Relaxed structures: amorphous SiO2/HfO2 with an oxide layer of 75% B and 25% V

Each slab has the added oxide between SiO2 below and HfO2 above. Learned potentials melted, quenched and relaxed it. DFT then relaxed only its middle, for up to 12 steps.

A slab (B6Hf24O110Si24V2), relaxed in r2SCAN:
166
Lattice="10.5 0 0 0 10.5 0 0 0 29" pbc="T T F"
O 4.016 4.548 5.357
O 9.2 5.596 5.429
O 5.059 8.904 5.438
O 1.372 5.433 5.476
O 3.246 7.139 5.537
O 6.581 5.103 5.563
O 7.426 7.683 5.603
O 5.934 2.507 5.721
O 7.062 10.428 5.675
O 8.515 2.015 5.824
O 2.529 9.743 5.815
Si 2.9 5.617 5.944
O 0.161 3.307 5.997
Si 5.436 4.038 6.029
Si 7.759 6.128 6.011
O 0.315 0.647 6.127
Si 3.629 8.592 6.109
Si 6.535 8.962 6.104
Si 0.003 4.905 6.15
Si 7.073 1.446 6.255
Si 9.963 1.967 6.527
Si 1.467 10.311 6.9
O 5.168 4.098 7.644
O 2.956 5.472 7.57
O 7.894 6.068 7.622
O 0.84 8.974 7.619
O 10.377 5.223 7.749
O 3.792 8.636 7.745
O 6.391 8.9 7.743
O 7.075 1.338 7.873
O 2.117 0.875 7.974
O 9.82 1.981 8.147
O 5.305 6.587 8.103
Si 4.356 5.309 8.368
O 4.625 1.343 8.453
Si 5.158 8.145 8.486
Si 9.157 5.873 8.602
O 9.248 9.969 8.827
Si 10.359 8.793 8.92
O 9.667 7.337 9.07
Si 3.154 1.17 9.178
Si 6.202 1.667 9.171
Si 8.992 0.999 9.285
O 6.41 3.184 9.736
O 8.602 4.901 9.797
O 7.462 0.959 10.048
O 4.18 5.237 9.951
O 2.989 2.497 10.127
O 5.126 8.352 10.066
O 2.964 10.428 10.192
O 0.694 9.008 10.266
O 9.937 1.464 10.546
Si 7.47 4.058 10.635
Si 1.953 9.531 11.094
O 6.487 5.065 11.406
Si 4.874 5.255 11.424
Si 4.46 8.191 11.548
O 2.85 8.26 11.502
O 0.236 3.857 11.643
Si 3.522 2.575 11.686
O 8.291 3.164 11.731
O 4.748 1.482 11.765
Si 9.755 2.464 11.777
O 4.096 4.027 12.131
O 4.724 6.7 12.127
B 0.023 4.87 12.403
O 5.084 9.392 12.413
O 1.439 10.305 12.391
O 2.326 2.242 12.692
Si 5.236 0.427 12.93
O 6.86 0.711 13.137
O 10.299 1.737 13.098
O 10.266 5.833 13.133
Si 1.323 1.12 13.334
O 4.439 0.661 14.285
V 7.513 0.107 14.661
O 1.711 0.803 14.828
O 6.781 9.167 14.809
O 5.714 4.537 14.871
B 6.757 5.385 14.968
O 6.656 6.715 14.988
O 9.548 8.079 14.98
O 3.61 8.452 14.982
O 8.118 4.961 15.147
O 8.001 2.568 15.198
O 10.153 3.816 15.151
O 9.157 10.366 15.165
Hf 9.918 6.235 15.304
O 1.411 6.631 15.395
B 8.715 3.728 15.534
B 9.378 9.13 15.831
Hf 5.415 7.982 15.916
Hf 3.333 0.47 15.979
O 6.646 0.87 15.96
B 6.98 2.191 16.028
V 2.579 7.61 16.127
O 4.066 6.412 16.232
B 10.415 3.252 16.423
Hf 4.529 4.347 16.495
O 3.678 2.465 16.568
O 2.042 9.3 16.64
O 0.941 2.611 16.873
O 6.316 2.986 16.871
O 4.823 9.758 16.952
O 9.197 3.554 17.087
O 9.61 6.231 17.226
O 9.305 9.022 17.163
O 2.763 4.618 17.706
O 6.048 7.68 17.796
O 2.435 7.404 17.96
O 2.597 0.724 18.131
O 5.605 4.831 18.097
Hf 2.331 2.69 18.335
O 6.428 0.963 18.667
Hf 2.327 9.354 18.746
Hf 9.399 7.803 18.775
Hf 5.928 9.62 18.799
Hf 6.042 2.811 18.905
Hf 9.434 4.733 18.933
Hf 2.289 5.792 19.24
O 8.072 6.197 19.271
Hf 5.987 6.318 19.314
O 0.79 3.635 19.41
O 0.304 6.262 19.377
O 4.104 3.023 19.481
O 7.787 3.518 19.514
O 7.651 8.74 19.502
O 0.557 8.857 19.465
O 4.162 9.042 19.534
O 4.099 6.363 19.782
O 2.417 4.826 21.123
O 5.919 4.828 21.123
O 9.417 4.826 21.122
O 2.416 10.079 21.135
O 5.919 10.078 21.133
O 9.415 10.078 21.138
O 2.417 2.298 21.322
O 5.915 2.299 21.323
O 9.416 2.299 21.324
O 2.417 7.552 21.327
O 5.916 7.551 21.326
O 9.417 7.551 21.328
Hf 0.667 3.413 21.604
Hf 4.166 3.412 21.607
Hf 7.665 3.413 21.605
Hf 0.667 8.666 21.62
Hf 4.168 8.664 21.617
Hf 7.667 8.665 21.618
Hf 2.417 0.829 22.717
Hf 5.916 0.827 22.716
Hf 9.415 0.831 22.718
Hf 2.416 6.074 22.709
Hf 5.916 6.074 22.709
Hf 9.416 6.073 22.709
O 0.667 1.974 23.134
O 4.165 1.972 23.137
O 7.664 1.974 23.135
O 0.666 4.778 23.079
O 4.168 4.778 23.08
O 7.669 4.779 23.079
O 0.667 7.218 23.138
O 4.165 7.218 23.139
O 7.664 7.219 23.138
O 0.668 10.033 23.094
O 4.171 10.03 23.091
O 7.665 10.032 23.094

A slab (B6Hf24O110Si24V2), relaxed in r2SCAN:
166
Lattice="10.5 0 0 0 10.5 0 0 0 29" pbc="T T F"
O 6.726 3.791 5.102
O 4.233 2.712 5.172
O 1.91 1.123 5.561
O 9.252 4.657 5.598
Si 5.255 3.833 5.787
O 4.84 5.424 5.766
O 0.233 6.815 5.915
O 0.331 9.541 5.937
Si 3.357 1.663 6.088
Si 7.985 3.82 6.13
O 4.16 0.255 6.316
O 8.288 2.269 6.449
O 8.543 8.26 6.391
Si 10.364 5.351 6.554
Si 10.164 8.204 6.55
Si 1.011 0.326 6.663
O 1.026 4.237 6.696
O 6.202 9.382 6.79
O 4.175 7.852 6.922
Si 4.406 6.244 7.132
Si 4.647 9.438 7.169
O 10.489 1.35 7.368
O 2.946 2.609 7.369
O 5.408 3.419 7.384
Si 7.622 9.087 7.444
O 7.623 4.59 7.52
O 3.037 5.492 7.522
Si 8.918 1.454 7.687
Si 2.288 4.052 7.698
O 8.337 10.475 7.78
O 1.908 10.267 7.887
O 9.9 5.67 8.086
O 10.433 8.205 8.164
O 5.475 5.844 8.34
Si 6.268 4.406 8.373
O 4.267 9.809 8.71
O 7.386 8.302 8.829
O 8.599 2.178 9.084
Si 10.288 6.881 9.092
Si 2.815 10.366 9.201
O 2.014 3.863 9.302
O 2.963 1.394 9.616
O 1.18 6.599 9.945
O 6.04 4.228 9.979
O 9.094 6.952 10.184
Si 2.052 2.546 10.264
Si 7.66 7.714 10.301
O 0.496 2.102 10.44
O 2.077 9.607 10.414
Si 9.383 2.238 10.503
O 3.812 6.031 10.505
Si 5.359 5.523 10.819
O 6.455 6.736 10.762
O 8.993 3.687 11.144
Si 2.319 6.38 11.115
O 8.82 0.968 11.275
O 7.854 8.918 11.344
O 2.829 2.752 11.647
Si 2.395 9.311 11.984
O 2.402 7.7 12.064
Si 8.002 10.347 12.083
O 6.492 0.417 12.246
O 1.88 5.246 12.193
O 3.886 9.873 12.246
O 5.209 4.954 12.343
V 9.175 4.336 12.774
B 3.339 2.511 12.9
Si 5.06 0.214 13.021
O 1.242 9.946 12.976
O 9.326 6.155 13.088
O 4.376 1.686 13.196
O 0.175 3.646 13.286
O 9.015 10.099 13.337
Si 1.635 4.411 13.556
B 5.358 5.55 13.562
O 8.012 3.75 13.658
O 6.397 6.471 13.66
O 2.708 3.219 13.89
Si 10.476 9.935 14.036
O 5.501 9.868 14.295
V 9.285 7.101 14.527
O 4.59 5.323 14.634
O 7.815 8.009 14.623
O 10.483 8.323 14.584
B 6.596 7.301 14.7
O 1.466 5.188 14.941
O 0.069 0.412 15.298
O 9.136 6.003 15.804
O 5.851 7.515 15.805
O 9.789 3.713 15.938
Hf 6.14 9.761 16.183
B 9.05 4.705 16.412
O 7.889 0.103 16.469
Hf 4.366 6.016 16.498
O 4.686 0.489 16.577
Hf 1.2 4.053 16.659
O 3.242 4.361 16.994
Hf 9.646 0.785 17.085
O 3.398 7.602 17.147
O 8.207 4.646 17.474
O 0.708 2.301 17.735
O 0.549 5.385 17.833
O 10.364 9.731 18.022
O 5.387 5.379 18.06
O 8.496 2.307 18.242
O 5.765 9.305 18.161
B 2.878 8.085 18.289
B 8.198 3.63 18.411
Hf 4.348 0.383 18.479
O 5.582 2.174 18.451
O 2.781 9.456 18.625
Hf 4.155 3.642 18.753
O 3.066 1.845 19.086
O 2.195 7.344 19.204
O 7.738 7.301 19.409
O 7.64 3.945 19.625
O 2.413 4.229 19.634
Hf 0.859 9.169 19.626
Hf 1.208 2.394 19.743
O 7.947 0.15 19.781
Hf 0.975 5.708 19.756
Hf 6.48 5.837 19.787
Hf 6.802 8.982 19.842
Hf 6.985 1.845 19.863
O 5.388 0.394 20.285
O 0.425 0.559 20.259
O 10.471 3.961 20.269
O 5.17 4.142 20.348
O 5.336 7.441 20.315
O 10.452 7.479 20.278
O 1.252 2.229 21.919
O 6.502 2.231 21.918
O 1.249 5.719 21.92
O 6.501 5.721 21.92
O 1.248 9.22 21.916
O 6.497 9.225 21.914
O 3.974 2.221 22.119
O 9.223 2.223 22.112
O 3.972 5.719 22.119
O 9.222 5.722 22.116
O 3.969 9.217 22.112
O 9.221 9.223 22.107
Hf 5.083 0.469 22.4
Hf 10.335 0.473 22.398
Hf 5.088 3.971 22.406
Hf 10.338 3.972 22.402
Hf 5.083 7.469 22.402
Hf 10.335 7.472 22.399
Hf 2.499 2.219 23.506
Hf 7.75 2.221 23.502
Hf 2.498 5.716 23.507
Hf 7.75 5.722 23.505
Hf 2.497 9.215 23.503
Hf 7.749 9.221 23.498
O 1.201 0.473 23.872
O 3.642 0.464 23.925
O 6.452 0.475 23.872
O 8.894 0.469 23.923
O 1.205 3.971 23.88
O 3.647 3.967 23.932
O 6.456 3.974 23.881
O 8.897 3.97 23.926
O 1.201 7.468 23.875
O 3.643 7.469 23.93
O 6.453 7.476 23.873
O 8.894 7.475 23.924

A slab (B6Hf24O110Si24V2), relaxed in r2SCAN:
166
Lattice="10.5 0 0 0 10.5 0 0 0 30" pbc="T T F"
O 2.177 1.953 5.377
O 4.917 3.121 5.639
O 10.025 1.533 5.795
O 7.594 2.522 5.891
O 1.139 9.95 5.897
O 7.888 10.375 6.024
Si 1.027 1.058 6.155
Si 3.613 2.255 6.15
O 4.228 0.771 6.324
Si 8.544 1.323 6.44
O 7.317 7.693 6.421
Si 6.32 3.353 6.476
O 6.665 4.953 6.484
O 0.892 7.412 6.636
O 9.104 5.886 6.757
O 3.289 8.769 6.775
Si 1.653 8.799 6.944
O 0.946 4.78 6.978
Si 7.343 9.203 7.024
Si 7.544 6.204 7.064
Si 0.102 6.146 7.285
Si 4.272 9.977 7.294
O 5.803 9.532 7.416
O 3.107 3.1 7.45
O 1.308 1.248 7.761
O 6.145 2.661 7.954
Si 2.081 4.221 7.985
O 8.712 1.345 8.084
O 3.034 5.487 8.341
O 8.376 9.32 8.304
O 1.35 9.315 8.486
O 7.179 6.339 8.643
O 3.615 0.023 8.679
Si 2.012 0.276 8.872
O 10.498 6.438 8.865
Si 8.544 0.18 9.208
O 5.152 4.372 9.356
Si 5.861 2.956 9.543
O 1.471 3.796 9.465
Si 4.025 5.454 9.62
O 4.779 6.862 9.749
Si 6.386 6.855 9.978
O 9.848 0.185 10.082
O 7.226 0.375 10.083
O 1.8 0.687 10.409
O 7.226 3.254 10.369
Si 10.121 6.199 10.401
O 4.968 1.983 10.521
O 9.169 4.901 10.531
O 6.657 8.354 10.461
Si 1.774 4.446 10.953
O 3.306 4.946 10.982
O 9.438 7.483 11.075
Si 0.45 0.357 11.232
Si 7.759 4.525 11.204
O 0.954 5.815 11.203
O 6.786 5.817 11.162
Si 6.928 9.741 11.21
Si 5.002 1.334 12.032
O 0.427 9.461 12.026
O 5.727 10.37 12.031
O 1.437 3.417 12.142
O 8.245 9.562 12.115
O 0.012 1.534 12.229
Si 9.555 8.604 12.236
B 0.336 2.783 12.637
O 3.58 0.899 12.707
O 7.92 4.137 12.766
O 5.695 2.329 13.109
B 8.655 3.411 13.637
O 10.011 3.354 13.569
O 9.521 8.064 13.728
Si 3.485 0.62 14.313
O 1.969 0.081 14.532
O 7.925 2.803 14.665
O 8.805 0.529 14.909
Hf 5.514 2.9 15.007
O 4.943 4.832 14.991
O 4.519 10.079 15.015
O 3.8 2.037 15.059
B 7.945 1.47 15.165
Hf 9.175 9.002 15.406
B 1.234 0.177 15.667
O 6.758 1.323 15.935
O 4.649 7.495 15.934
O 7.273 9.008 16.134
O 0.363 9.787 16.105
V 4.301 5.883 16.188
O 9.533 7.298 16.342
O 1.517 1.338 16.44
O 2.612 5.668 16.544
Hf 5.459 9.253 16.547
O 5.249 2.999 17.289
O 8.237 5.552 17.432
B 8.938 6.779 17.392
O 5.111 5.497 17.631
O 8.172 2.929 17.773
Hf 6.686 1.746 17.975
O 0.297 5.433 17.968
Si 1.855 5.788 18.038
O 5.178 0.122 18.053
V 1.555 1.648 18.125
O 0.71 3.008 18.452
O 8.664 7.557 18.539
O 2.065 7.285 18.627
Hf 9.451 4.096 18.713
O 5.762 7.788 18.715
O 0.669 0.405 18.853
Hf 4.445 3.847 18.944
O 2.702 4.735 18.942
Hf 6.897 6.094 18.907
O 3.109 1.897 18.988
O 7.836 0.459 19.181
Hf 4.341 0.561 19.929
O 5.596 2.215 19.911
O 5.837 4.802 19.929
O 8.736 5.38 20.032
B 7.353 10.121 20.143
O 9.34 2.455 20.216
Hf 9.818 0.411 20.322
O 3.542 9.264 20.389
Hf 9.256 7.493 20.464
Hf 2 7.865 20.501
O 0.298 9.001 20.523
O 6.052 9.971 20.52
Hf 5.282 8.017 20.627
O 7.162 7.009 20.825
O 8.359 9.43 20.758
O 0.496 6.446 20.866
O 3.793 6.664 20.896
O 3.875 3.873 21.656
O 0.457 3.853 21.828
O 0.373 1.198 21.891
O 3.849 1.317 21.862
O 7.393 3.965 21.857
O 7.418 1.47 22.02
Hf 5.745 2.922 22.11
Hf 9.092 2.976 22.193
Hf 2.169 3.01 22.305
O 2.123 7.375 22.585
O 5.625 7.374 22.579
O 9.137 7.371 22.584
Hf 0.395 5.837 22.783
Hf 3.895 5.84 22.782
Hf 7.4 5.838 22.781
O 5.633 9.947 23.25
O 9.144 4.848 23.289
O 2.144 4.852 23.28
O 5.645 4.854 23.279
O 2.128 9.945 23.261
O 9.128 9.941 23.264
Hf 0.374 0.544 23.809
Hf 3.875 0.546 23.799
Hf 7.376 0.545 23.81
O 2.134 1.882 23.964
O 5.632 1.881 23.966
O 9.135 1.878 23.982
Hf 2.131 8.277 24.39
Hf 5.632 8.282 24.385
Hf 9.134 8.274 24.392
O 0.385 7.023 24.529
O 3.884 7.027 24.522
O 7.385 7.029 24.52
O 0.38 9.464 25.11
O 3.887 9.468 25.102
O 7.374 9.467 25.11

A slab (B6Hf24O110Si24V2), relaxed in r2SCAN:
166
Lattice="10.5 0 0 0 10.5 0 0 0 29" pbc="T T F"
O 7.251 0.693 5.286
O 0.292 7.362 5.317
O 4.544 0.043 5.37
O 1.915 9.595 5.441
O 9.718 9.804 5.402
O 3.735 7.748 5.511
O 0.119 4.393 5.734
O 5.562 2.706 5.759
Si 5.759 1.071 5.923
Si 0.486 8.895 5.886
Si 3.477 9.357 5.892
Si 8.717 0.44 6.018
O 9.642 1.796 6.016
O 4.323 5.068 6.016
Si 0.344 5.976 6.213
Si 3.5 6.407 6.473
Si 5.507 4.121 6.631
Si 10.071 3.192 6.728
O 1.92 6.02 6.691
O 6.832 5.11 6.763
O 9.479 6.137 7.143
O 5.866 0.78 7.519
O 8.721 3.647 7.493
O 0.529 8.757 7.52
O 3.595 9.379 7.52
O 8.28 10.356 7.489
Si 8.234 5.179 7.63
O 0.654 3.058 7.945
O 4.152 6.838 7.9
O 6.113 8.684 7.905
O 5.189 3.599 8.139
Si 6.819 10.139 8.172
Si 4.563 8.34 8.324
O 0.574 0.648 8.516
Si 0.458 9.596 8.892
O 8.123 5.276 9.248
Si 0.293 2.164 9.328
O 9.191 1.657 9.507
O 7.043 0.086 9.728
Si 5.314 3.402 9.719
O 4.314 8.904 9.806
O 9.672 8.897 9.758
O 6.725 2.693 9.983
O 10.296 6.288 10.038
O 1.607 9.324 10.06
Si 7.775 1.487 10.169
O 10.378 3.644 10.162
Si 9.444 4.907 10.221
O 4.087 2.498 10.258
O 1.532 1.809 10.49
O 5.264 4.789 10.578
Si 9.726 7.612 10.761
Si 2.864 2.221 11.27
O 5.276 7.317 11.406
Si 4.456 8.669 11.369
O 8.321 7.265 11.566
Si 1.501 8.971 11.618
O 8.759 4.93 11.716
O 8.079 1.559 11.767
Si 5.33 5.789 11.832
O 0.359 7.886 11.918
B 7.951 5.99 11.982
O 2.505 3.541 12.149
O 2.99 8.602 12.11
O 5.286 9.812 12.155
O 3.499 1.197 12.44
O 6.749 5.708 12.615
O 0.85 10.184 12.619
O 4.006 5.629 12.766
Si 4.769 0.473 13.149
Si 7.631 1.785 13.251
Si 2.86 4.611 13.254
O 6.062 1.434 13.476
O 1.457 5.306 13.749
O 8.642 0.573 13.94
V 0.028 0.255 14
O 8.082 3.036 14.152
O 1.138 1.514 14.454
O 3.572 3.943 14.575
B 0.528 4.811 14.596
O 4.358 10.265 14.585
O 9.792 5.273 14.893
O 10.304 9.697 15.206
O 0.747 3.617 15.349
B 1.489 2.44 15.419
B 4.14 4.869 15.41
B 5.015 9.536 15.551
O 6.385 9.633 15.723
Hf 8.908 3.737 15.824
O 5.467 4.668 15.77
Hf 8.07 0.171 15.899
O 3.437 5.942 15.856
O 9.589 1.712 16.279
O 2.371 2.201 16.401
O 4.267 8.709 16.4
O 7.049 1.743 16.475
B 6.057 5.183 16.879
O 7.384 4.84 17.138
Hf 3.265 7.269 17.288
O 9.396 6.764 17.407
O 1.365 8.115 17.746
O 9.696 3.808 17.769
O 5.222 5.9 17.78
O 1.33 0.303 17.943
O 1.548 5.719 17.921
O 8.466 10.438 17.907
O 4.856 0.672 18.175
Hf 2.936 1.617 18.205
Hf 10.102 1.646 18.233
Hf 6.711 1.568 18.391
V 0.141 6.85 18.375
O 3.513 3.45 18.874
O 6.234 3.349 18.971
O 1.206 2.551 19.081
O 3.467 8.33 19.124
Hf 8.287 4.35 19.161
O 6.629 8.441 19.181
O 8.466 2.334 19.267
Hf 1.672 4.44 19.438
Hf 1.442 9.479 19.386
Hf 4.993 4.815 19.501
Hf 4.99 9.541 19.481
O 10.157 8.172 19.571
Hf 8.366 9.286 19.561
O 10.23 5.486 19.798
O 10.19 0.223 19.928
O 3.075 0.301 19.949
O 6.771 0.294 20.01
O 6.823 5.601 20.006
O 3.213 5.683 20.024
O 1.471 4.373 21.601
O 4.97 4.371 21.599
O 8.467 4.373 21.602
O 1.472 9.623 21.598
O 4.969 9.62 21.599
O 8.467 9.623 21.596
O 1.471 1.649 21.794
O 4.969 1.647 21.794
O 8.469 1.649 21.793
O 1.469 6.898 21.792
O 4.969 6.895 21.793
O 8.469 6.897 21.793
Hf 3.219 0.532 22.085
Hf 6.719 0.532 22.084
Hf 10.219 0.535 22.08
Hf 3.218 5.782 22.082
Hf 6.718 5.782 22.084
Hf 10.218 5.783 22.085
Hf 1.471 3.118 23.184
Hf 4.97 3.117 23.182
Hf 8.47 3.118 23.184
Hf 1.47 8.368 23.18
Hf 4.97 8.366 23.183
Hf 8.47 8.368 23.18
O 3.219 1.968 23.611
O 6.72 1.968 23.61
O 10.219 1.97 23.608
O 3.22 4.409 23.555
O 6.717 4.409 23.556
O 10.219 4.411 23.557
O 3.218 7.217 23.607
O 6.719 7.218 23.609
O 10.219 7.221 23.608
O 3.219 9.659 23.556
O 6.72 9.659 23.555
O 10.218 9.661 23.55

A slab (B6Hf24O110Si24V2), relaxed in r2SCAN:
166
Lattice="10.5 0 0 0 10.5 0 0 0 29" pbc="T T F"
O 6.674 5.241 5.223
O 9.338 4.465 5.364
O 5.724 2.921 5.467
O 8.583 6.984 5.452
O 5.652 0.36 5.596
O 0.932 2.723 5.739
O 3.814 4.537 5.678
O 0.122 8.522 5.695
O 7.84 9.416 5.691
O 5.369 8.294 5.843
O 1.144 0.239 5.938
Si 5.435 4.437 5.922
Si 8.158 5.497 5.853
O 3.397 1.702 6.03
O 3.029 6.829 6.059
Si 9.041 8.372 6.109
Si 5.002 1.686 6.213
Si 0.051 3.935 6.317
Si 6.322 9.556 6.257
Si 1.845 1.586 6.44
O 1.177 5.092 6.54
Si 1.333 9.261 6.541
Si 2.759 5.348 6.641
O 2.973 9.179 6.584
Si 4.019 7.942 6.675
O 5.596 4.886 7.484
O 8.157 5.403 7.48
O 9.838 3.473 7.712
O 8.956 8.503 7.731
O 5.412 1.902 7.758
O 6.14 9.698 7.875
O 1.737 1.59 8.06
O 4.577 7.365 8.111
O 0.969 8.95 8.098
O 3.217 5.222 8.223
Si 8.679 4.283 8.53
Si 4.744 5.787 8.537
Si 9.995 9.21 8.743
O 9.903 0.354 8.793
O 7.448 3.324 8.989
Si 6.163 2.336 9.117
Si 0.744 1.171 9.26
Si 6.014 10.018 9.449
O 6.749 0.95 9.741
O 9.376 5.044 9.774
O 4.939 2.961 9.989
O 5.519 5.697 9.95
O 0.46 2.519 10.099
O 9.727 8.552 10.162
O 4.535 10.228 10.157
O 1.455 0.135 10.3
O 6.708 8.796 10.251
Si 9.334 5.191 11.389
Si 4.264 3.084 11.47
O 2.628 3.363 11.498
Si 6.128 5.479 11.471
Si 1.02 2.924 11.569
O 7.703 4.996 11.675
Si 9.648 8.297 11.748
Si 4.378 0.01 11.775
O 9.821 6.669 11.914
Si 6.622 8.494 11.852
Si 1.375 10.488 11.916
O 10.437 4.099 12.014
O 4.549 1.608 12.137
O 5.119 4.344 12.118
O 6.081 6.978 12.123
O 2.902 10.086 12.339
O 0.982 1.511 12.446
O 8.172 8.658 12.367
O 0.31 9.305 12.36
O 5.561 9.592 12.464
O 3.941 3.289 14.683
B 5.17 2.838 15.085
O 6.196 3.737 15.139
O 6.785 9.645 15.277
O 0.01 1.256 15.539
O 5.314 1.548 15.534
O 6.578 7.289 15.474
B 3.008 3.542 15.662
B 7.21 8.426 15.858
O 2.645 4.78 16.008
B 7.072 3.904 16.187
B 6.206 6.19 16.213
V 5.697 0.017 16.285
V 1.298 1.068 16.425
O 2.574 2.405 16.392
O 4.412 9.5 16.499
O 1.8 9.924 16.483
O 7.265 5.262 16.559
O 4.985 5.991 16.663
O 8.107 8.532 16.84
O 7.655 2.912 16.851
O 10.052 6.1 16.877
B 0.248 7.062 17.452
O 1.611 7.27 17.62
Hf 3.257 5.657 17.675
O 6.425 0.116 17.859
O 1.029 1.339 18.147
Hf 2.904 9.242 18.065
O 4.358 3.905 18.312
Hf 8.592 5.844 18.378
O 9.923 7.798 18.416
O 3.764 0.59 18.521
O 9.67 4.047 18.52
O 1.917 4.265 18.518
O 4 7.59 18.479
O 9.053 0.602 18.606
Hf 8.272 2.56 18.726
Hf 8.178 9.236 18.731
Hf 2.826 2.471 18.757
O 7.179 7.251 18.994
O 7.266 4.47 19.182
O 1.499 9.454 19.563
O 6.618 2.113 19.794
Hf 5.354 0.513 19.877
Hf 0.161 0.681 19.939
Hf 5.522 3.975 19.944
Hf 0.537 4.277 20.002
Hf 5.424 7.684 19.952
Hf 0.582 7.654 20.11
O 6.692 9.467 20.078
O 1.501 2.379 20.283
O 1.616 6.03 20.266
O 9.539 5.975 20.308
O 4.182 2.351 20.41
O 4.69 5.822 20.377
O 4.2 9.324 20.431
O 9.526 9.339 20.439
O 9.458 2.356 20.465
O 0.153 0.621 22.084
O 5.402 0.612 22.079
O 0.147 4.129 22.081
O 5.396 4.115 22.075
O 0.155 7.635 22.091
O 5.404 7.611 22.082
O 2.873 0.619 22.276
O 8.123 0.619 22.28
O 2.867 4.118 22.267
O 8.119 4.125 22.274
O 2.873 7.621 22.279
O 8.125 7.623 22.286
Hf 3.983 2.369 22.556
Hf 9.232 2.374 22.561
Hf 3.987 5.868 22.558
Hf 9.237 5.873 22.57
Hf 3.988 9.369 22.563
Hf 9.241 9.374 22.575
Hf 1.399 0.622 23.669
Hf 6.649 0.617 23.667
Hf 1.399 4.122 23.664
Hf 6.645 4.118 23.663
Hf 1.405 7.623 23.674
Hf 6.65 7.616 23.671
O 0.099 2.381 24.035
O 5.348 2.369 24.033
O 0.106 5.878 24.044
O 5.352 5.861 24.036
O 5.353 9.365 24.041
O 2.543 2.373 24.086
O 7.79 2.37 24.086
O 2.549 5.868 24.085
O 7.795 5.867 24.095
O 0.105 9.382 24.055
O 2.548 9.374 24.091
O 7.795 9.37 24.097

A slab (B6Hf24O110Si24V2), relaxed in r2SCAN:
166
Lattice="10.5 0 0 0 10.5 0 0 0 29" pbc="T T F"
O 9.456 5.36 5.241
O 4.896 7.964 5.237
O 6.75 5.894 5.263
O 4.37 0.25 5.537
O 0.571 7.324 5.537
O 1.628 4.806 5.623
O 2.514 9.02 5.639
O 4.18 5.397 5.695
Si 5.356 6.507 5.856
O 6.089 2.103 6.004
O 3.513 2.834 5.982
Si 0.357 5.767 5.976
Si 4.083 9.208 5.961
O 0.042 10.028 5.991
Si 8.049 5.33 6.068
Si 1.043 8.726 6.198
Si 3.06 4.377 6.296
Si 4.574 1.642 6.355
O 7.927 3.803 6.576
O 8.487 1.21 6.773
Si 7.349 2.369 6.985
Si 9.803 0.37 7.195
O 8.207 6.273 7.388
O 5.62 6.753 7.439
O 4.476 9.098 7.542
O 0.142 5.611 7.597
O 1.114 8.47 7.79
O 0.369 1.413 7.9
O 2.906 4.525 7.919
O 4.504 1.344 7.96
O 9.441 9.755 8.324
Si 4.758 7.742 8.376
O 6.78 2.412 8.521
Si 9.351 6.058 8.502
O 3.315 7.041 8.542
Si 0.017 8.71 8.948
Si 3.126 5.552 9.131
Si 5.391 1.888 9.23
O 9.693 7.378 9.316
Si 0.932 1.721 9.389
O 9.116 4.783 9.497
O 0.888 3.319 9.671
O 2.352 1.011 9.86
O 5.355 7.824 9.859
O 5.166 0.503 10.051
O 10.145 1.16 10.176
O 4.859 2.987 10.336
O 0.511 9.283 10.412
Si 10.237 4.138 10.505
O 3.337 5.266 10.594
Si 3.653 0.418 10.728
O 3.567 9.342 11.071
O 0.421 5.436 11.167
Si 10.108 10.431 11.191
Si 4.886 8.396 11.311
O 8.634 9.818 11.325
O 9.673 3.203 11.69
O 6.219 9.077 11.847
Si 4.438 2.846 11.964
O 3.847 1.299 12.065
B 0.398 5.887 12.435
Si 7.466 9.84 12.435
O 4.512 7.418 12.541
O 0.025 0.693 12.578
O 3.16 3.589 12.65
O 7.003 0.79 12.868
O 5.749 3.123 12.882
Si 10.189 2.282 12.953
O 1.594 6.079 13.049
O 9.695 6.155 13.088
O 1.046 2.931 13.529
B 2.391 3.151 13.699
O 8.091 9.056 13.729
O 8.961 2.364 13.987
Si 4.471 7.709 14.137
Hf 6.922 2.193 14.181
B 9.618 6.735 14.328
Si 1.752 6.677 14.527
O 2.897 7.795 14.567
O 4.996 9.19 14.655
O 5.331 6.585 14.902
O 2.927 2.982 14.953
O 8.409 6.964 14.96
O 0.26 7.181 14.959
O 5.341 1.332 15.326
O 8.47 4.479 15.356
O 7.792 0.265 15.533
V 8.044 8.925 15.485
O 2.908 0.044 15.632
O 2.224 5.602 15.631
O 5.893 3.941 15.697
Hf 6.913 5.681 15.748
B 8.988 3.358 15.904
V 4.436 10.332 15.906
Hf 4.314 2.918 16.294
O 8.036 2.415 16.369
O 10.273 3.351 16.357
O 6.782 8.301 16.435
O 9.398 8.863 16.501
B 7.86 1.081 16.636
B 0.446 2.907 17.44
Hf 2.385 5.665 17.531
O 4.537 9.397 17.504
O 4.224 1.409 17.637
O 7.173 6.024 17.744
O 7.535 0.639 17.84
O 3.739 4.191 17.828
O 0.445 1.627 17.861
O 0.487 6.367 17.995
O 4.132 6.681 18.13
O 1.187 3.857 18.157
Hf 5.837 7.88 18.292
Hf 9.645 7.87 18.274
O 7.882 8.557 18.941
O 0.415 9.131 18.933
Hf 4.276 0.294 19.245
O 9.175 3.92 19.402
Hf 0.554 0.486 19.451
O 5.949 3.921 19.537
Hf 7.544 5.009 19.543
Hf 0.285 5.042 19.596
Hf 4.4 5.133 19.573
Hf 7.429 10.423 19.639
O 5.618 9.256 19.705
O 2.336 5.657 19.832
O 2.438 0.948 19.997
O 5.902 6.494 20.026
O 9.313 6.489 19.977
O 9.231 0.923 20.094
O 5.851 1.207 20.053
O 0.579 5.19 21.689
O 4.086 5.191 21.691
O 7.58 5.187 21.692
O 0.579 10.44 21.688
O 4.089 10.44 21.69
O 7.58 10.438 21.693
O 0.579 2.463 21.881
O 4.082 2.465 21.883
O 7.579 2.463 21.889
O 0.581 7.714 21.881
O 4.084 7.715 21.884
O 7.582 7.713 21.886
Hf 5.83 1.347 22.177
Hf 9.329 1.348 22.175
Hf 2.331 1.351 22.172
Hf 2.332 6.601 22.172
Hf 5.832 6.598 22.176
Hf 9.33 6.599 22.174
Hf 0.581 3.934 23.27
Hf 4.081 3.934 23.273
Hf 7.58 3.934 23.276
Hf 0.583 9.184 23.271
Hf 4.085 9.184 23.273
Hf 7.583 9.183 23.275
O 2.33 5.227 23.642
O 5.83 5.224 23.649
O 9.329 5.226 23.647
O 2.332 10.477 23.641
O 9.331 10.476 23.648
O 2.329 2.787 23.696
O 5.828 2.784 23.703
O 9.331 2.786 23.7
O 2.332 8.037 23.698
O 5.833 8.033 23.702
O 9.334 8.036 23.698
O 5.831 10.474 23.651
